Relaxed structures from a DFT study of the Σ3 (441)/(225)[1-10] asymmetric tilt grain boundary in bcc Mo

They can include metastable forms and reference structures, such as a clean host or a free molecule. Learned potentials proposed many of the starting structures, and made any amorphous part.

One form of the boundary (Mo91), relaxed in r2SCAN:
91
Lattice="4.4559 0 0 -2.2279 12.7985 0.0038 2.2279 3.4405 25.4424" pbc="T T T"
Mo 0 0 0
Mo 0 11.242 0.266
Mo 2.228 9.7 0.555
Mo 0 8.148 0.832
Mo 2.228 6.592 1.091
Mo 0 5.046 1.373
Mo 2.228 3.485 1.656
Mo 0 1.932 1.926
Mo 2.228 0.39 2.182
Mo 2.228 11.632 2.471
Mo 0 10.069 2.746
Mo 2.228 8.534 3.001
Mo 0 6.975 3.289
Mo 2.228 5.418 3.571
Mo 0 3.879 3.827
Mo 2.228 2.321 4.125
Mo 4.456 0.776 4.398
Mo 0 12.059 4.552
Mo 2.228 10.444 5.003
Mo 0 8.896 5.238
Mo 2.228 7.384 5.346
Mo 0 5.788 5.839
Mo 4.456 2.75 6.148
Mo 2.228 4.224 6.068
Mo 2.228 1.069 6.717
Mo 0 11.054 6.793
Mo 2.228 6.412 7.61
Mo 2.228 9.153 7.598
Mo 2.228 11.839 7.934
Mo 4.456 1.661 8.348
Mo 4.456 4.472 8.404
Mo 0 7.181 8.766
Mo 0 9.838 9.024
Mo 0 12.598 9.313
Mo 2.228 2.508 9.564
Mo 2.228 5.176 9.82
Mo 2.228 7.955 10.145
Mo 2.228 10.655 10.396
Mo 2.228 13.358 10.694
Mo 4.456 3.285 10.928
Mo 4.456 5.994 11.2
Mo 0 8.714 11.496
Mo 0 11.416 11.751
Mo 0 14.142 12.037
Mo 2.228 4.052 12.295
Mo 2.228 6.751 12.551
Mo 2.228 9.496 12.89
Mo 2.228 12.194 13.146
Mo 4.456 2.105 13.404
Mo 4.456 4.831 13.69
Mo 4.456 7.532 13.946
Mo 0 10.252 14.242
Mo 0 12.962 14.514
Mo 2.228 2.888 14.747
Mo 2.228 5.591 15.046
Mo 2.228 8.291 15.297
Mo 2.228 11.071 15.622
Mo 2.228 13.739 15.877
Mo 4.456 3.648 16.128
Mo 4.456 6.408 16.417
Mo 4.456 9.066 16.675
Mo 0 11.774 17.037
Mo 0 14.586 17.094
Mo 2.228 4.408 17.507
Mo 2.228 7.093 17.844
Mo 2.228 9.834 17.832
Mo 4.456 5.193 18.648
Mo 2.228 15.177 18.724
Mo 0 13.496 19.293
Mo 2.228 12.023 19.374
Mo 4.456 10.458 19.602
Mo 2.228 8.862 20.095
Mo 4.456 7.351 20.203
Mo 2.228 5.802 20.438
Mo 4.456 4.188 20.89
Mo 0 15.471 21.043
Mo 2.228 13.926 21.316
Mo 4.456 12.368 21.615
Mo 2.228 10.829 21.87
Mo 4.456 9.271 22.153
Mo 2.228 7.712 22.44
Mo 4.456 6.177 22.695
Mo 2.228 4.615 22.971
Mo 2.228 15.857 23.259
Mo 4.456 14.314 23.516
Mo 2.228 12.761 23.785
Mo 4.456 11.2 24.069
Mo 2.228 9.655 24.35
Mo 4.456 8.099 24.61
Mo 2.228 6.546 24.886
Mo 4.456 5.004 25.175

One form of the boundary (Mo198), relaxed in r2SCAN:
198
Lattice="8.9117 0 0.0003 -2.2279 12.7985 0.0035 2.2265 2.2495 27.6328" pbc="T T T"
Mo 0 0 0
Mo 4.456 0 0
Mo -0.008 11.241 0.24
Mo 4.463 11.242 0.241
Mo 2.227 9.696 0.517
Mo 6.684 9.698 0.506
Mo -0.008 8.134 0.796
Mo 4.464 8.139 0.796
Mo 2.222 6.581 1.097
Mo 6.689 6.586 1.096
Mo 0 5.036 1.423
Mo 4.456 5.048 1.375
Mo 2.201 3.493 1.7
Mo 6.711 3.493 1.699
Mo 4.457 1.923 1.934
Mo 0 1.951 1.971
Mo 2.208 0.398 2.191
Mo 6.705 0.399 2.192
Mo 2.228 11.621 2.431
Mo 6.683 11.643 2.438
Mo -0.004 10.068 2.691
Mo 4.46 10.069 2.691
Mo 2.226 8.526 2.956
Mo 6.686 8.527 2.955
Mo -0.001 6.961 3.283
Mo 4.458 6.975 3.272
Mo 2.206 5.4 3.616
Mo 6.707 5.401 3.616
Mo 4.456 3.919 3.72
Mo 0 3.839 4.035
Mo 2.208 2.289 4.158
Mo 6.705 2.287 4.159
Mo 4.457 0.762 4.411
Mo 0.002 12.036 4.492
Mo 4.454 12.032 4.491
Mo 8.912 0.817 4.658
Mo 2.228 10.459 4.919
Mo 6.684 10.465 4.917
Mo -0.004 8.905 5.172
Mo 4.46 8.885 5.178
Mo 2.223 7.441 5.288
Mo 6.689 7.445 5.286
Mo 0.001 5.801 5.803
Mo 4.458 5.753 5.82
Mo 4.456 2.931 5.928
Mo 2.222 1.046 6.666
Mo 6.688 1.04 6.666
Mo 0 11.028 6.715
Mo 4.455 11.021 6.713
Mo 2.077 3.677 6.789
Mo 6.836 3.677 6.784
Mo 2.239 6.273 7.428
Mo 6.674 6.274 7.426
Mo 2.227 9.128 7.48
Mo 6.685 9.133 7.48
Mo 2.228 11.845 7.821
Mo 6.683 11.866 7.801
Mo 8.909 1.718 7.964
Mo 4.456 1.706 8.089
Mo 8.912 4.404 8.277
Mo 4.457 4.424 8.36
Mo 4.456 7.15 8.616
Mo 0 7.154 8.612
Mo -0.002 9.83 8.913
Mo 4.458 9.829 8.913
Mo -0.004 12.605 9.177
Mo 4.458 12.6 9.178
Mo 2.214 2.496 9.425
Mo 6.698 2.496 9.425
Mo 2.218 5.177 9.716
Mo 6.693 5.176 9.713
Mo 2.231 7.917 9.978
Mo 6.68 7.917 9.975
Mo 2.226 10.638 10.259
Mo 6.685 10.639 10.261
Mo 2.227 13.36 10.536
Mo 6.684 13.364 10.514
Mo 8.911 3.249 10.767
Mo 4.455 3.257 10.79
Mo 4.456 5.975 11.072
Mo 8.911 5.974 11.06
Mo -0.001 8.693 11.354
Mo 4.456 8.691 11.354
Mo -0.005 11.409 11.622
Mo 4.459 11.409 11.62
Mo 2.225 1.329 11.896
Mo 6.685 1.33 11.896
Mo 2.227 4.036 12.178
Mo 6.684 4.036 12.176
Mo 2.226 6.748 12.439
Mo 6.686 6.748 12.439
Mo 2.226 9.467 12.722
Mo 6.685 9.465 12.72
Mo 2.228 12.185 12.997
Mo 6.683 12.183 12.999
Mo 4.456 2.097 13.269
Mo 8.912 2.094 13.263
Mo 4.456 4.813 13.537
Mo 8.911 4.81 13.534
Mo 0 7.528 13.816
Mo 4.456 7.528 13.816
Mo 0 10.246 14.098
Mo 4.455 10.242 14.095
Mo -0.001 12.961 14.369
Mo 4.456 12.959 14.363
Mo 2.228 2.873 14.633
Mo 6.684 2.871 14.635
Mo 2.227 5.591 14.912
Mo 6.685 5.589 14.91
Mo 2.226 8.308 15.193
Mo 6.685 8.308 15.193
Mo 2.227 11.02 15.456
Mo 6.684 11.02 15.454
Mo 2.226 13.726 15.736
Mo 6.686 13.727 15.736
Mo 4.452 3.647 16.012
Mo 8.916 3.647 16.01
Mo 4.455 6.365 16.278
Mo 8.913 6.363 16.278
Mo 0 9.082 16.572
Mo 4.455 9.081 16.56
Mo 4.456 11.799 16.842
Mo 0 11.807 16.865
Mo 2.227 1.691 17.118
Mo 6.684 1.696 17.096
Mo 2.226 4.416 17.371
Mo 6.685 4.418 17.373
Mo 2.231 7.138 17.657
Mo 6.68 7.139 17.654
Mo 2.218 9.88 17.919
Mo 6.693 9.879 17.917
Mo 2.213 12.56 18.207
Mo 6.697 12.56 18.207
Mo 4.453 2.456 18.454
Mo 8.915 2.451 18.455
Mo 4.454 5.227 18.719
Mo 8.914 5.226 18.719
Mo 4.455 7.906 19.016
Mo 8.911 7.902 19.02
Mo 4.455 10.632 19.272
Mo 0 10.652 19.355
Mo 4.455 13.35 19.543
Mo 0.002 13.338 19.668
Mo 2.228 3.189 19.831
Mo 6.683 3.211 19.811
Mo 2.226 5.923 20.152
Mo 6.685 5.927 20.152
Mo 2.237 8.782 20.206
Mo 6.672 8.783 20.204
Mo 2.076 11.379 20.848
Mo 6.834 11.378 20.843
Mo 4.457 4.035 20.919
Mo 8.911 4.027 20.918
Mo 2.223 14.016 20.966
Mo 6.689 14.01 20.966
Mo 4.455 12.124 21.704
Mo 4.453 9.303 21.812
Mo 8.91 9.255 21.829
Mo 2.222 7.61 22.346
Mo 6.689 7.614 22.344
Mo 4.451 6.171 22.454
Mo 8.915 6.151 22.46
Mo 2.227 4.591 22.715
Mo 6.683 4.597 22.714
Mo -0.001 14.239 22.974
Mo 4.457 3.024 23.141
Mo 8.91 3.02 23.14
Mo 4.454 14.294 23.221
Mo 2.207 12.769 23.473
Mo 6.703 12.767 23.474
Mo 8.911 11.217 23.597
Mo 4.455 11.136 23.912
Mo 2.204 9.655 24.016
Mo 6.705 9.656 24.016
Mo 8.913 8.095 24.349
Mo 4.453 8.081 24.36
Mo 2.225 6.528 24.677
Mo 6.685 6.53 24.676
Mo 4.452 4.987 24.941
Mo 8.916 4.988 24.941
Mo 2.228 3.412 25.194
Mo 6.683 3.435 25.201
Mo 2.206 14.656 25.44
Mo 6.704 14.657 25.441
Mo 4.455 13.133 25.698
Mo 8.911 13.104 25.661
Mo 2.2 11.563 25.933
Mo 6.71 11.563 25.932
Mo 8.911 10.02 26.209
Mo 4.455 10.008 26.257
Mo 2.222 8.47 26.536
Mo 6.689 8.475 26.535
Mo 4.448 6.916 26.836
Mo 8.919 6.922 26.836
Mo 2.227 5.358 27.126
Mo 6.684 5.359 27.115
Mo 4.448 3.814 27.391
Mo 8.919 3.815 27.392

One form of the boundary (Mo95), relaxed in r2SCAN:
95
Lattice="4.4559 0 0 -2.2279 12.7985 0.0071 2.2279 2.8236 26.5675" pbc="T T T"
Mo 0 5.631 0.172
Mo 2.228 4.087 0.488
Mo 0 2.535 0.72
Mo 2.228 0.976 0.995
Mo 2.228 12.21 1.21
Mo 0 10.657 1.437
Mo 2.228 9.092 1.718
Mo 0 7.536 2.02
Mo 2.228 6 2.394
Mo 0 4.465 2.699
Mo 2.228 2.927 2.941
Mo 4.456 1.391 3.161
Mo 0 12.594 3.387
Mo 2.228 11.043 3.646
Mo 0 9.54 3.747
Mo 2.228 7.9 4.262
Mo 0 6.323 4.628
Mo 2.228 4.782 4.956
Mo 0 3.257 5.138
Mo 2.228 13.04 5.354
Mo 2.228 1.748 5.579
Mo 0 11.395 5.914
Mo 0 8.62 5.979
Mo 2.228 6.713 6.729
Mo 2.228 9.411 7.087
Mo 4.456 2.057 7.529
Mo 0 4.748 7.523
Mo 2.228 11.998 7.514
Mo 0 7.405 8.15
Mo 0 10.171 8.463
Mo 0 12.914 8.654
Mo 2.228 2.808 8.751
Mo 2.228 5.457 9.08
Mo 2.228 8.201 9.491
Mo 2.228 10.932 9.82
Mo 2.228 13.679 9.997
Mo 4.456 3.559 10.203
Mo 0 6.24 10.514
Mo 0 8.98 10.856
Mo 0 11.729 11.152
Mo 2.228 1.635 11.337
Mo 2.228 4.304 11.558
Mo 2.228 7.024 11.896
Mo 2.228 9.766 12.248
Mo 2.228 12.495 12.497
Mo 4.456 2.389 12.705
Mo 4.456 5.092 12.967
Mo 0 7.818 13.283
Mo 0 10.545 13.599
Mo 0 13.248 13.86
Mo 2.228 3.142 14.069
Mo 2.228 5.87 14.318
Mo 2.228 8.613 14.669
Mo 2.228 11.333 15.008
Mo 2.228 14.002 15.229
Mo 4.456 3.908 15.414
Mo 4.456 6.657 15.71
Mo 4.456 9.397 16.052
Mo 0 12.078 16.363
Mo 2.228 1.958 16.569
Mo 2.228 4.705 16.746
Mo 2.228 7.436 17.074
Mo 2.228 10.18 17.486
Mo 2.228 12.829 17.815
Mo 4.456 2.722 17.912
Mo 4.456 5.466 18.103
Mo 4.456 8.232 18.416
Mo 4.456 10.889 19.043
Mo 0 13.58 19.037
Mo 2.228 3.639 19.052
Mo 2.228 6.226 19.479
Mo 2.228 8.924 19.837
Mo 4.456 7.017 20.587
Mo 4.456 4.242 20.652
Mo 2.228 13.889 20.987
Mo 2.228 2.597 21.212
Mo 4.456 12.38 21.428
Mo 2.228 10.855 21.61
Mo 4.456 9.314 21.938
Mo 2.228 7.736 22.304
Mo 4.456 6.097 22.819
Mo 2.228 4.594 22.92
Mo 4.456 3.043 23.179
Mo 0 14.246 23.404
Mo 2.228 12.71 23.625
Mo 4.456 11.171 23.867
Mo 2.228 9.637 24.172
Mo 4.456 8.101 24.546
Mo 2.228 6.545 24.848
Mo 4.456 4.979 25.129
Mo 2.228 3.427 25.356
Mo 2.228 14.661 25.571
Mo 4.456 13.102 25.845
Mo 2.228 11.55 26.078
Mo 4.456 10.006 26.394

One form of the boundary (Mo95), relaxed in r2SCAN:
95
Lattice="4.4559 0 0 -2.2279 12.7985 0.003 0 -4.4244 26.5275" pbc="T T T"
Mo 0 5.624 0.16
Mo 2.228 4.075 0.454
Mo 0 2.519 0.714
Mo 2.228 0.986 0.987
Mo 2.228 12.224 1.233
Mo 0 10.677 1.46
Mo 2.228 9.116 1.743
Mo 0 7.547 2.02
Mo 2.228 5.992 2.348
Mo 0 4.45 2.651
Mo 2.228 2.898 2.922
Mo 0 1.354 3.203
Mo 2.228 -0.184 3.438
Mo 2.228 11.083 3.674
Mo 0 9.55 3.868
Mo 2.228 7.944 4.159
Mo 0 6.33 4.539
Mo 2.228 4.809 4.9
Mo 0 3.257 5.046
Mo 2.228 1.711 5.496
Mo 0 0.133 5.672
Mo 0 11.456 5.827
Mo 0 8.479 6.058
Mo 2.228 9.945 6.263
Mo 2.228 6.805 6.584
Mo 0 2.173 7.345
Mo 0 4.846 7.37
Mo 2.228 0.204 8.141
Mo 0 7.372 8.134
Mo 0 10.238 8.173
Mo 2.228 2.892 8.561
Mo 2.228 5.499 8.912
Mo 2.228 8.288 9.241
Mo 2.228 11.002 9.348
Mo 0 0.882 9.608
Mo 0 3.601 9.98
Mo 0 6.292 10.354
Mo 0 9.076 10.578
Mo 2.228 -1.022 10.754
Mo 2.228 1.664 11
Mo 2.228 4.378 11.359
Mo 2.228 7.114 11.674
Mo 2.228 9.84 11.904
Mo 0 -0.271 12.105
Mo 0 2.431 12.386
Mo 0 5.166 12.757
Mo 0 7.884 13.032
Mo 2.228 -2.209 13.264
Mo 2.228 0.497 13.496
Mo 2.228 3.215 13.771
Mo 2.228 5.95 14.143
Mo 2.228 8.652 14.423
Mo 0 -1.46 14.624
Mo 0 1.266 14.855
Mo 0 4.002 15.17
Mo 0 6.716 15.529
Mo 0 9.402 15.775
Mo 2.228 -0.695 15.95
Mo 2.228 2.088 16.175
Mo 2.228 4.779 16.548
Mo 2.228 7.498 16.921
Mo 0 -2.622 17.181
Mo 0 0.092 17.287
Mo 0 2.881 17.616
Mo 0 5.488 17.967
Mo 2.228 -1.858 18.355
Mo 2.228 1.008 18.395
Mo 0 8.176 18.388
Mo 2.228 3.535 19.158
Mo 2.228 6.208 19.184
Mo 0 1.575 19.945
Mo 0 -1.565 20.266
Mo 2.228 -0.098 20.471
Mo 2.228 -3.076 20.702
Mo 2.228 8.247 20.857
Mo 0 6.669 21.033
Mo 2.228 5.123 21.483
Mo 0 3.571 21.629
Mo 2.228 2.051 21.99
Mo 0 0.436 22.37
Mo 2.228 -1.17 22.66
Mo 0 -2.703 22.855
Mo 0 8.564 23.091
Mo 2.228 7.027 23.325
Mo 0 5.482 23.607
Mo 2.228 3.931 23.877
Mo 0 2.389 24.18
Mo 2.228 0.833 24.509
Mo 0 -0.735 24.785
Mo 2.228 -2.297 25.069
Mo 0 -3.843 25.295
Mo 0 7.395 25.542
Mo 2.228 5.861 25.815
Mo 0 4.305 26.075
Mo 2.228 2.757 26.368
